Relaxed structures from a DFT study of interstitial H in amorphous In-Ga-Zn oxide (In:Ga:Zn = 4:2:3)

They can include metastable forms and reference structures, such as a clean host or a free molecule. Learned potentials proposed many of the starting structures, and made any amorphous part.

A periodic cell (Ga16HIn32O96Zn24, charge +1), relaxed in HSE06:
169
Lattice="12.9624 0 0 0 12.9624 0 0 0 12.9624" pbc="T T T"
Ga 0.824 9.068 0.035
In 1.075 5.629 0.291
O 2.381 10.046 0.268
Zn 4.536 4.198 0.568
Zn 1.534 11.809 0.645
Zn 2.615 1.636 0.65
O 9.534 12.248 0.662
Zn 4.895 11.819 0.818
O 12.631 11.994 0.776
O 9.721 5.174 0.87
Ga 9.605 1.073 0.999
In 6.287 1.722 0.999
O 12.857 4.1 1.176
O 3.071 12.722 1.241
O 4.064 7.382 1.303
O 12.481 9.075 1.275
Zn 5.948 6.729 1.406
In 9.666 7.365 1.4
In 7.44 9.721 1.448
In 11.028 10.762 1.399
O 11.244 1.67 1.473
O 6.231 3.672 1.51
O 7.576 7.693 1.459
O 1.026 1.812 1.752
Zn 3.494 9.227 1.756
O 5.23 10.154 1.874
Zn 11.188 4.808 1.98
O 9.568 9.456 2.14
O 5.544 0.157 2.196
O 8.203 1.281 2.205
O 1.155 6.403 2.154
O 3.725 4.414 2.435
In 12.632 0.294 2.561
O 11.172 6.78 2.706
In 3.079 6.424 2.924
Ga 0.337 3.202 2.968
In 0.068 7.97 3.004
Zn 7.275 12.692 3.031
O 2.212 8.756 3.143
O 6.024 5.999 3.249
O 11.181 11.923 3.185
In 3.353 12.725 3.248
Ga 6.196 4.178 3.262
O 7.508 10.805 3.266
O 11.726 4.046 3.686
Ga 3.361 3.226 3.809
O 1.294 12.145 3.842
Zn 8.61 1.971 4.021
O 7.789 3.745 4.046
O 12.881 1.705 4.135
O 1.665 3.889 4.1
Zn 9.055 9.748 4.053
In 5.662 10.235 4.088
O 3.152 1.455 4.324
Zn 11.225 5.842 4.433
O 12.614 9.477 4.415
Zn 1.77 10.214 4.389
O 3.834 11.129 4.436
O 5.094 3.277 4.509
Ga 6.637 7.119 4.549
O 8.233 8.044 4.635
O 5.227 8.29 4.617
O 7.357 0.565 4.827
O 2.937 6.346 4.97
O 12.912 6.691 5.027
In 11.749 11.314 5.068
Zn 11.525 2.594 5.196
In 1.27 0.634 5.505
In 5.75 1.653 5.605
O 9.68 2.277 5.594
In 1.27 5.223 5.633
O 9.702 10.834 5.585
O 9.897 5.616 5.763
In 8.213 4.3 5.943
O 6.357 10.97 5.931
Zn 8.021 11.952 5.94
In 3.608 8.034 5.972
O 6.959 6.139 6.15
O 1.876 9.244 6.198
O 12.331 12.959 6.172
In 12.914 8.372 6.281
Zn 4.15 11.409 6.422
O 12.571 3.797 6.53
In 8.919 7.361 6.51
O 4.816 0.347 6.848
O 2.337 12.148 6.894
O 1.922 1.925 7.001
O 6.951 2.744 6.969
O 12.372 10.306 7.03
O 10.881 7.927 7.051
Zn 10.991 4.652 7.211
O 4.353 9.581 7.231
O 8.34 9.233 7.53
In 9.009 1.86 7.632
O 1.909 4.779 7.554
O 4.375 6.784 7.575
Zn 6.37 9.888 7.56
In 10.341 9.946 7.56
O 9.232 3.954 7.723
Ga 0.913 3.212 7.796
O 7.992 12.89 7.818
Zn 3.197 0.789 7.915
Ga 6.297 6.456 7.953
In 1.248 10.775 7.961
Zn 11.796 12.893 8.028
O 0.284 7.689 8.324
O 8.223 6.567 8.444
Zn 6.011 12.907 8.371
O 10.782 1.497 8.523
In 3.589 5.212 8.723
O 10.438 11.612 8.684
Ga 6.443 3.091 8.772
O 5.803 4.821 8.78
Ga 11.489 7.338 8.849
O 6.196 8.147 8.858
O 11.044 5.534 8.954
In 4.145 8.579 9.077
O 5.787 11.142 9.068
O 5.529 1.609 9.287
Zn 9.055 5.008 9.327
Ga 8.796 12.015 9.254
O 0.223 12.193 9.277
O 0.383 2.656 9.432
In 8.245 8.459 9.52
O 2.263 9.685 9.517
O 8.046 2.569 9.614
O 10.393 8.711 9.575
O 3.135 0.413 9.806
O 3.36 3.583 9.912
Zn 11.46 2.235 10.086
O 3.133 6.908 10.061
In 1.138 7.807 10.231
In 1.207 0.905 10.335
O 8.204 10.548 10.264
Zn 11.99 5.171 10.64
O 8.921 0.001 10.84
O 12.118 7.179 10.755
In 6.15 10.521 11.017
In 4.622 1.129 11.096
Ga 8.078 1.61 11.152
Ga 2.209 3.878 11.23
O 8.543 4.929 11.158
O 4.494 9.149 11.168
In 3.005 10.803 11.204
O 0.799 5.049 11.258
In 12.374 11.729 11.319
O 12.192 0.901 11.388
O 7.624 7.955 11.43
Ga 11.13 8.776 11.36
O 12.949 9.567 11.389
O 11.203 3.605 11.552
Zn 7.194 6.094 11.715
O 1.501 12.14 11.659
O 4.688 11.934 11.835
H 8.517 8.041 11.927
O 10.664 10.638 11.91
O 6.561 1.122 12.016
O 1.589 2.296 12.01
Ga 8.969 11.46 12.011
In 3.812 7.024 12.126
O 1.664 7.544 12.344
Ga 9.583 4.083 12.394
O 9.913 8.034 12.468
O 8.986 2.311 12.634
O 2.992 4.973 12.606
O 5.556 5.904 12.581
O 7.326 10.857 12.73
O 4.318 2.203 12.933
In 12.566 2.346 12.929

A periodic cell (Ga16HIn32O96Zn24, charge +1), relaxed in r2SCAN:
169
Lattice="12.9624 0 0 0 12.9624 0 0 0 12.9624" pbc="T T T"
Ga 0.824 9.058 0.022
In 1.093 5.626 0.258
O 2.366 10.045 0.279
Zn 4.584 4.204 0.527
Zn 2.642 1.644 0.636
Zn 1.55 11.822 0.633
O 9.579 12.296 0.616
O 12.637 11.98 0.745
Zn 4.968 11.782 0.779
Ga 9.605 1.117 0.989
In 6.293 1.699 1.02
O 9.725 5.17 0.959
O 12.876 4.093 1.166
O 7.565 7.604 1.246
O 12.446 9.038 1.235
O 3.108 12.719 1.19
O 4.045 7.369 1.301
Zn 5.894 6.671 1.423
In 7.413 9.664 1.369
In 11.015 10.754 1.372
O 11.251 1.694 1.48
O 6.256 3.669 1.5
In 9.623 7.306 1.529
O 1.058 1.797 1.736
Zn 3.474 9.215 1.747
O 5.231 10.103 1.847
Zn 11.224 4.782 2.007
O 1.142 6.375 2.144
O 9.541 9.401 2.082
O 5.55 0.107 2.217
O 8.204 1.258 2.216
O 3.741 4.385 2.405
In 12.639 0.279 2.537
O 11.184 6.763 2.755
In 3.071 6.392 2.914
Ga 0.374 3.188 2.953
In 0.07 7.963 2.993
Zn 7.305 12.65 3.029
O 2.203 8.748 3.149
O 6.054 5.985 3.241
O 7.523 10.761 3.217
O 11.152 11.921 3.163
In 3.395 12.722 3.205
Ga 6.233 4.16 3.256
O 11.772 4.036 3.705
Ga 3.405 3.215 3.806
O 1.305 12.148 3.809
Zn 8.614 1.948 4.015
O 7.836 3.742 4.027
Zn 9.046 9.746 4.039
O 12.909 1.689 4.115
O 1.699 3.85 4.104
In 5.663 10.224 4.06
O 3.256 1.432 4.364
O 12.579 9.486 4.383
Zn 1.763 10.232 4.365
O 3.827 11.115 4.421
O 5.131 3.302 4.531
Zn 11.227 5.812 4.47
Ga 6.627 7.116 4.551
O 8.248 8.018 4.59
O 5.209 8.271 4.576
O 7.352 0.545 4.828
O 2.932 6.311 4.962
O 12.912 6.685 5.01
In 11.733 11.33 5.063
Zn 11.546 2.545 5.189
In 1.286 0.63 5.494
In 5.702 1.604 5.605
O 9.697 2.248 5.567
In 1.25 5.197 5.626
O 9.68 10.832 5.577
O 9.887 5.599 5.779
In 8.183 4.294 5.949
In 3.575 8.033 5.935
O 6.371 10.941 5.915
Zn 8.016 11.941 5.945
O 6.953 6.134 6.141
O 12.303 0.048 6.162
O 1.842 9.266 6.169
In 12.883 8.376 6.254
Zn 4.133 11.399 6.403
O 12.546 3.757 6.522
In 8.9 7.352 6.526
O 4.829 0.291 6.907
O 2.321 12.152 6.862
O 1.942 1.93 7.002
O 6.947 2.693 6.989
O 10.867 7.926 7.048
O 12.342 10.327 7.003
Zn 10.969 4.606 7.22
O 4.32 9.588 7.18
O 4.341 6.769 7.527
Zn 6.353 9.858 7.54
In 8.988 1.842 7.562
O 1.845 4.784 7.569
O 8.339 9.224 7.55
In 10.322 9.955 7.579
O 9.207 3.932 7.736
Ga 0.891 3.192 7.802
O 7.996 12.876 7.826
Zn 3.186 0.761 7.918
Ga 6.27 6.44 7.938
In 1.24 10.757 7.936
Zn 11.813 12.904 8.024
O 0.268 7.681 8.29
Zn 6.003 12.777 8.434
O 8.198 6.54 8.474
O 10.705 1.447 8.555
O 5.755 4.787 8.713
In 3.571 5.179 8.683
O 10.508 11.602 8.745
Ga 6.433 3.077 8.8
Ga 11.475 7.302 8.825
O 6.168 8.148 8.751
O 11.021 5.501 8.948
In 4.124 8.567 9.038
O 5.752 11.011 9.112
Ga 8.873 12.105 9.28
O 0.236 12.198 9.259
O 5.677 1.514 9.356
O 0.315 2.622 9.418
Zn 8.969 4.954 9.396
O 2.242 9.658 9.481
In 8.21 8.46 9.562
O 10.369 8.68 9.589
O 3.163 0.363 9.796
O 8.027 2.859 9.792
O 3.338 3.505 9.844
O 3.123 6.853 10.019
Zn 11.392 2.212 10.101
In 1.156 7.76 10.194
In 1.22 0.897 10.321
O 8.268 10.663 10.288
Zn 12.015 5.112 10.579
O 12.129 7.156 10.724
O 9.01 0.124 10.851
In 4.669 1.019 11.121
In 6.203 10.284 11.062
Ga 8.058 1.674 11.181
Ga 2.249 3.858 11.208
O 0.813 5.014 11.222
O 4.377 9.065 11.181
In 3.005 10.788 11.175
O 8.735 5.388 11.291
Ga 11.181 8.795 11.308
In 12.352 11.725 11.33
O 12.171 0.893 11.383
O 7.26 8.361 11.37
O 12.956 9.581 11.361
O 11.163 3.609 11.552
O 1.499 12.135 11.647
O 4.717 11.852 11.815
Zn 7.287 6.549 11.916
O 1.603 2.283 11.994
H 9.891 6.931 11.973
O 10.621 10.541 11.987
Ga 8.929 11.509 11.994
O 6.605 1.033 12.06
In 3.852 7.042 12.085
O 1.662 7.535 12.321
Ga 9.554 4.166 12.411
O 10.111 7.748 12.458
O 3.026 4.96 12.572
O 5.602 5.908 12.565
O 8.93 2.41 12.683
O 7.282 10.98 12.786
O 4.348 2.194 12.921
In 12.571 2.351 12.91

A periodic cell (Ga16HIn32O96Zn24, charge +1), relaxed in HSE06:
169
Lattice="12.9624 0 0 0 12.9624 0 0 0 12.9624" pbc="T T T"
Ga 0.824 9.043 0.023
In 1.098 5.622 0.259
O 2.368 10.027 0.273
Zn 4.573 4.19 0.539
Zn 2.628 1.622 0.624
Zn 1.556 11.801 0.629
O 9.581 12.291 0.605
O 12.643 11.973 0.745
Zn 4.952 11.78 0.786
O 9.731 5.188 0.944
Ga 9.601 1.113 0.979
In 6.284 1.698 1.025
O 12.879 4.095 1.165
O 12.457 9.05 1.242
O 3.099 12.71 1.208
O 4.04 7.352 1.308
O 7.566 7.638 1.287
Zn 5.907 6.68 1.429
In 7.415 9.684 1.384
In 11.018 10.761 1.368
O 11.251 1.679 1.459
O 6.232 3.649 1.527
In 9.618 7.321 1.517
O 1.036 1.796 1.729
Zn 3.481 9.201 1.748
O 5.233 10.104 1.858
Zn 11.238 4.816 1.991
O 1.136 6.395 2.127
O 9.547 9.415 2.074
O 5.549 0.114 2.207
O 8.209 1.255 2.21
O 3.76 4.392 2.444
In 12.632 0.282 2.53
O 11.173 6.782 2.75
In 3.052 6.386 2.908
Ga 0.354 3.181 2.95
In 0.065 7.973 2.991
Zn 7.291 12.658 3.032
O 2.187 8.754 3.134
O 6.071 5.982 3.25
O 7.512 10.762 3.225
O 11.18 11.905 3.157
In 3.376 12.714 3.214
Ga 6.181 4.154 3.279
O 11.756 4.042 3.689
Ga 3.371 3.202 3.816
O 1.298 12.135 3.811
Zn 8.604 1.956 4.014
Zn 9.041 9.736 4.037
O 12.886 1.685 4.109
O 7.773 3.72 4.072
O 1.676 3.874 4.086
In 5.665 10.22 4.071
O 3.153 1.429 4.314
O 12.578 9.47 4.398
Zn 1.758 10.219 4.37
O 3.844 11.125 4.417
O 5.095 3.249 4.542
Zn 11.23 5.821 4.464
Ga 6.635 7.11 4.56
O 8.251 8.013 4.612
O 5.227 8.276 4.603
O 7.359 0.543 4.832
O 2.924 6.332 4.949
O 12.914 6.683 5.022
In 11.738 11.313 5.056
Zn 11.54 2.579 5.178
In 1.272 0.62 5.479
In 5.759 1.62 5.641
O 9.694 2.259 5.57
In 1.259 5.207 5.619
O 9.694 10.824 5.569
O 9.886 5.605 5.778
In 3.585 8.03 5.943
O 6.373 10.939 5.918
In 8.198 4.301 5.957
Zn 8.022 11.935 5.953
O 6.959 6.128 6.147
O 12.32 0.004 6.157
O 1.853 9.246 6.165
In 12.899 8.37 6.263
Zn 4.131 11.4 6.403
O 12.544 3.769 6.524
In 8.908 7.35 6.533
O 4.833 0.312 6.897
O 2.321 12.144 6.871
O 1.919 1.915 6.98
O 6.964 2.704 7.013
O 12.36 10.306 7.013
O 10.873 7.923 7.051
Zn 10.972 4.626 7.228
O 4.312 9.585 7.193
O 1.868 4.764 7.538
O 4.337 6.767 7.529
O 8.355 9.219 7.545
Zn 6.348 9.859 7.544
In 9.004 1.852 7.563
In 10.332 9.945 7.561
O 9.214 3.935 7.737
Ga 0.895 3.187 7.784
O 8.002 12.894 7.826
Zn 3.179 0.768 7.903
Ga 6.27 6.437 7.934
In 1.237 10.768 7.948
Zn 11.81 12.896 8.021
O 0.276 7.675 8.293
Zn 6.007 12.79 8.431
O 8.198 6.549 8.467
O 10.698 1.437 8.563
O 5.752 4.79 8.711
In 3.564 5.194 8.679
O 6.167 8.145 8.734
O 10.485 11.598 8.695
Ga 6.437 3.084 8.819
Ga 11.486 7.309 8.827
O 11.029 5.514 8.955
In 4.131 8.565 9.041
O 5.775 11.019 9.121
Ga 8.872 12.104 9.272
O 0.23 12.194 9.274
O 5.691 1.518 9.377
O 0.331 2.607 9.4
Zn 8.979 4.969 9.391
In 8.218 8.466 9.542
O 2.248 9.668 9.485
O 10.373 8.674 9.588
O 3.162 0.424 9.794
O 8.022 2.867 9.806
O 3.332 3.551 9.848
O 3.121 6.868 10.019
Zn 11.418 2.202 10.099
In 1.162 7.78 10.189
In 1.222 0.894 10.326
O 8.277 10.661 10.28
Zn 12.012 5.128 10.595
O 12.146 7.172 10.719
O 8.988 0.118 10.844
In 4.677 1.007 11.126
In 6.216 10.271 11.055
Ga 8.053 1.674 11.183
Ga 2.244 3.859 11.214
O 0.805 5.004 11.247
O 4.386 9.059 11.174
In 3.014 10.762 11.194
O 8.735 5.383 11.289
O 7.263 8.342 11.331
Ga 11.186 8.805 11.299
O 12.193 0.89 11.392
O -0.001 9.582 11.371
In 12.378 11.728 11.351
O 11.162 3.611 11.552
O 1.522 12.124 11.641
O 4.715 11.842 11.813
Zn 7.26 6.526 11.861
O 1.594 2.287 11.993
H 9.882 6.951 11.972
O 10.639 10.556 11.969
Ga 8.938 11.503 11.983
O 6.602 1.049 12.073
In 3.845 7.031 12.089
O 1.664 7.529 12.313
Ga 9.555 4.167 12.409
O 10.127 7.756 12.457
O 3.02 4.958 12.584
O 5.594 5.92 12.57
O 8.937 2.41 12.676
O 7.3 10.945 12.769
O 4.339 2.179 12.915
In 12.57 2.357 12.911

A periodic cell (Ga16HIn32O96Zn24, charge -1), relaxed in r2SCAN:
169
Lattice="12.9624 0 0 0 12.9624 0 0 0 12.9624" pbc="T T T"
Ga 0.81 9.082 0.004
In 1.097 5.651 0.266
O 2.337 10.09 0.256
Zn 4.656 4.306 0.511
Zn 1.521 11.873 0.635
O 9.545 12.306 0.634
Zn 2.684 1.699 0.708
O 12.609 11.992 0.749
Zn 4.946 11.797 0.783
O 9.718 5.154 0.93
Ga 9.563 1.132 0.994
In 6.249 1.719 0.987
O 7.605 7.611 1.119
O 12.869 4.108 1.157
O 12.445 9.047 1.232
O 3.094 12.717 1.209
In 9.729 7.342 1.321
O 4.067 7.472 1.266
In 7.455 9.662 1.345
In 10.995 10.759 1.346
Zn 5.902 6.74 1.43
O 11.2 1.717 1.488
O 6.29 3.679 1.459
O 0.945 1.76 1.68
Zn 3.465 9.293 1.698
O 5.248 10.119 1.831
Zn 11.194 4.768 1.996
O 9.551 9.41 2.104
O 5.537 0.12 2.198
O 8.163 1.269 2.211
H 3.51 2.192 2.242
O 1.161 6.391 2.152
In 12.595 0.281 2.549
O 4.03 4.697 2.495
O 11.176 6.765 2.709
Ga 0.355 3.172 2.92
In 3.092 6.542 2.923
In 0.048 7.958 2.981
Zn 7.281 12.655 3.012
O 2.209 8.773 3.116
Ga 6.137 4.241 3.207
O 6.315 6.07 3.194
O 7.518 10.766 3.201
O 11.132 11.907 3.168
In 3.401 12.811 3.227
Ga 3.454 3.143 3.551
O 11.772 4.041 3.699
O 1.296 12.162 3.797
Zn 8.514 1.966 4.029
O 7.752 3.749 4.008
O 1.767 3.833 3.956
Zn 9.059 9.777 4.035
In 5.654 10.222 4.033
O 12.912 1.702 4.13
Zn 1.784 10.257 4.346
Zn 11.19 5.833 4.435
O 12.571 9.47 4.378
O 3.824 11.127 4.389
O 5.09 3.29 4.463
O 3.322 1.345 4.625
Ga 6.655 7.165 4.577
O 5.179 8.261 4.553
O 8.237 8.107 4.677
O 7.274 0.541 4.821
O 2.879 6.371 4.968
O 12.899 6.655 4.992
In 11.733 11.318 5.062
Zn 11.511 2.543 5.176
In 1.315 0.633 5.509
In 1.265 5.137 5.529
In 5.563 1.593 5.562
O 9.657 2.252 5.564
O 9.675 10.859 5.588
O 9.859 5.604 5.752
In 8.132 4.298 5.914
O 6.37 10.912 5.9
Zn 7.988 11.963 5.932
In 3.567 8.046 5.958
O 12.321 0.032 6.148
O 1.834 9.28 6.147
O 6.939 6.159 6.159
In 12.895 8.35 6.24
Zn 4.136 11.399 6.378
O 12.53 3.759 6.506
In 8.902 7.36 6.557
O 4.833 0.249 6.937
O 6.885 2.687 6.944
O 2.322 12.131 6.861
O 10.877 7.915 7.036
O 12.34 10.307 6.991
O 1.871 1.878 7.104
Zn 10.937 4.614 7.198
O 4.311 9.601 7.186
O 1.855 4.769 7.498
O 4.328 6.777 7.536
Zn 6.365 9.864 7.545
In 8.945 1.874 7.592
O 8.351 9.242 7.589
In 10.33 9.955 7.589
O 9.15 3.979 7.718
Ga 0.863 3.215 7.813
O 7.986 12.881 7.825
Zn 3.19 0.728 7.933
In 1.219 10.765 7.925
Ga 6.264 6.453 7.954
Zn 11.807 12.949 8.003
O 0.279 7.684 8.28
Zn 6.01 12.796 8.444
O 10.733 1.525 8.495
O 8.195 6.571 8.491
O 5.739 4.79 8.7
In 3.54 5.193 8.672
O 6.164 8.169 8.725
O 10.507 11.642 8.708
Ga 6.397 3.07 8.753
Ga 11.485 7.305 8.827
O 11.013 5.501 8.937
In 4.124 8.586 9.046
O 5.753 11.028 9.115
O 0.222 12.225 9.242
O 5.571 1.545 9.31
Ga 8.866 12.095 9.267
O 0.303 2.674 9.447
Zn 8.959 4.986 9.393
O 2.223 9.684 9.469
In 8.232 8.469 9.609
O 10.397 8.708 9.558
O 8.017 2.697 9.668
O 3.134 0.31 9.815
O 3.292 3.53 9.835
O 3.113 6.872 10.018
Zn 11.377 2.243 10.088
In 1.148 7.8 10.2
In 1.204 0.93 10.323
O 8.268 10.667 10.283
Zn 11.99 5.143 10.618
O 12.145 7.147 10.705
O 9.036 0.118 10.834
In 4.65 1.034 11.107
In 6.185 10.308 11.066
In 2.98 10.848 11.146
Ga 8.057 1.65 11.163
Ga 2.254 3.863 11.245
O 4.331 9.113 11.165
O 0.802 5.003 11.254
O 8.514 5.196 11.25
O 7.132 8.383 11.32
Ga 11.119 8.745 11.349
In 12.327 11.731 11.29
O 12.156 0.915 11.366
O 12.923 9.568 11.35
O 11.136 3.621 11.539
O 1.451 12.155 11.644
O 4.703 11.869 11.82
O 6.606 1.001 12.034
O 1.62 2.28 12.02
Zn 7.447 6.648 12.042
O 10.629 10.61 11.955
Ga 8.935 11.522 11.99
In 3.883 7.078 12.079
O 1.668 7.556 12.326
O 9.935 7.859 12.349
Ga 9.512 4.172 12.383
O 3.032 4.972 12.599
O 5.631 5.971 12.569
O 8.919 2.394 12.654
O 4.366 2.247 12.82
O 7.287 10.993 12.776
In 12.555 2.346 12.914

A periodic cell (Ga16HIn32O96Zn24, charge -1), relaxed in HSE06:
169
Lattice="12.9624 0 0 0 12.9624 0 0 0 12.9624" pbc="T T T"
Ga 0.811 9.068 0.007
In 1.102 5.646 0.27
O 2.342 10.072 0.252
Zn 4.641 4.299 0.525
Zn 1.529 11.853 0.632
O 9.548 12.3 0.623
Zn 2.678 1.689 0.707
Zn 4.933 11.793 0.787
O 12.616 11.986 0.751
O 9.721 5.162 0.924
Ga 9.562 1.126 0.984
In 6.235 1.72 0.986
O 7.603 7.638 1.129
O 12.876 4.107 1.162
O 12.464 9.068 1.248
O 3.088 12.71 1.229
In 9.719 7.35 1.321
O 4.056 7.455 1.27
In 10.999 10.762 1.344
Zn 5.907 6.752 1.432
In 7.459 9.679 1.353
O 11.204 1.7 1.469
O 6.266 3.664 1.481
O 0.935 1.76 1.688
Zn 3.471 9.278 1.704
O 5.251 10.117 1.839
Zn 11.212 4.797 1.983
O 1.154 6.412 2.137
O 9.55 9.424 2.095
O 5.54 0.125 2.18
O 8.172 1.27 2.207
H 3.527 2.188 2.242
In 12.591 0.282 2.544
O 4.017 4.689 2.515
O 11.17 6.781 2.708
Ga 0.342 3.164 2.926
In 3.075 6.529 2.915
In 0.046 7.968 2.981
Zn 7.272 12.666 3.009
O 2.201 8.774 3.111
Ga 6.105 4.242 3.222
O 6.296 6.071 3.203
O 7.507 10.768 3.203
O 11.163 11.89 3.163
In 3.386 12.809 3.236
Ga 3.434 3.124 3.566
O 11.763 4.045 3.688
O 1.298 12.157 3.801
Zn 8.5 1.98 4.029
O 1.752 3.834 3.958
O 7.716 3.751 4.036
Zn 9.049 9.766 4.034
In 5.656 10.225 4.042
O 12.89 1.693 4.129
Zn 11.2 5.839 4.436
O 12.571 9.456 4.394
Zn 1.783 10.246 4.35
O 3.84 11.139 4.387
O 5.07 3.268 4.471
O 3.286 1.341 4.61
Ga 6.659 7.159 4.583
O 5.201 8.275 4.581
O 8.244 8.091 4.683
O 7.267 0.547 4.818
O 2.879 6.387 4.954
O 12.908 6.651 5.006
In 11.735 11.3 5.059
Zn 11.503 2.574 5.168
In 1.301 0.62 5.502
In 1.282 5.146 5.524
In 5.586 1.605 5.578
O 9.649 2.262 5.57
O 9.686 10.851 5.577
O 9.858 5.607 5.752
In 8.14 4.302 5.921
O 6.376 10.911 5.9
Zn 7.99 11.967 5.937
In 3.576 8.046 5.959
O 1.846 9.263 6.142
O 12.337 12.949 6.148
O 6.943 6.154 6.16
In 12.912 8.345 6.248
Zn 4.123 11.4 6.381
O 12.522 3.768 6.514
In 8.91 7.356 6.557
O 4.827 0.267 6.928
O 2.314 12.123 6.875
O 6.888 2.693 6.954
O 10.882 7.913 7.036
O 12.354 10.286 7.004
O 1.85 1.868 7.081
Zn 10.934 4.63 7.209
O 4.304 9.598 7.196
O 1.871 4.751 7.473
O 4.321 6.777 7.534
Zn 6.36 9.866 7.545
In 8.95 1.886 7.598
O 8.364 9.233 7.577
In 10.338 9.943 7.573
O 9.147 3.982 7.719
Ga 0.864 3.209 7.797
O 7.988 12.899 7.824
Zn 3.177 0.738 7.922
Ga 6.262 6.449 7.947
In 1.208 10.779 7.944
Zn 11.799 12.944 8.002
O 0.288 7.678 8.279
Zn 6.01 12.807 8.433
O 10.717 1.513 8.511
O 8.193 6.579 8.48
O 5.733 4.791 8.692
In 3.532 5.208 8.665
O 6.16 8.164 8.708
O 10.481 11.636 8.655
Ga 6.396 3.073 8.758
Ga 11.495 7.312 8.826
O 11.011 5.515 8.946
In 4.13 8.584 9.044
O 5.775 11.035 9.12
O 5.582 1.547 9.327
Ga 8.865 12.095 9.257
O 0.21 12.222 9.262
O 0.316 2.657 9.431
Zn 8.961 5.005 9.392
O 2.227 9.693 9.474
In 8.241 8.476 9.582
O 10.4 8.704 9.556
O 8.009 2.7 9.672
O 3.129 0.37 9.814
O 3.28 3.576 9.835
O 3.108 6.888 10.015
Zn 11.4 2.235 10.092
In 1.153 7.819 10.193
In 1.205 0.928 10.335
O 8.278 10.665 10.271
Zn 11.984 5.161 10.633
O 12.165 7.163 10.691
O 9.015 0.112 10.827
In 4.657 1.021 11.109
In 6.2 10.295 11.053
Ga 8.053 1.651 11.162
Ga 2.245 3.864 11.249
O 4.345 9.101 11.157
In 2.99 10.815 11.17
O 0.787 4.989 11.283
O 8.515 5.193 11.253
O 7.154 8.373 11.283
Ga 11.13 8.757 11.34
In 12.353 11.736 11.317
O 12.178 0.915 11.381
O 12.932 9.57 11.362
O 11.134 3.626 11.541
O 1.476 12.141 11.639
O 4.701 11.856 11.815
O 10.647 10.626 11.937
O 6.603 1.018 12.043
O 1.611 2.286 12.024
Zn 7.414 6.635 12.012
Ga 8.945 11.516 11.976
In 3.87 7.069 12.08
O 1.666 7.549 12.317
Ga 9.513 4.172 12.385
O 9.992 7.865 12.373
O 8.926 2.392 12.645
O 3.025 4.975 12.602
O 5.615 5.981 12.572
O 4.359 2.232 12.81
O 7.305 10.961 12.756
In 12.557 2.353 12.92
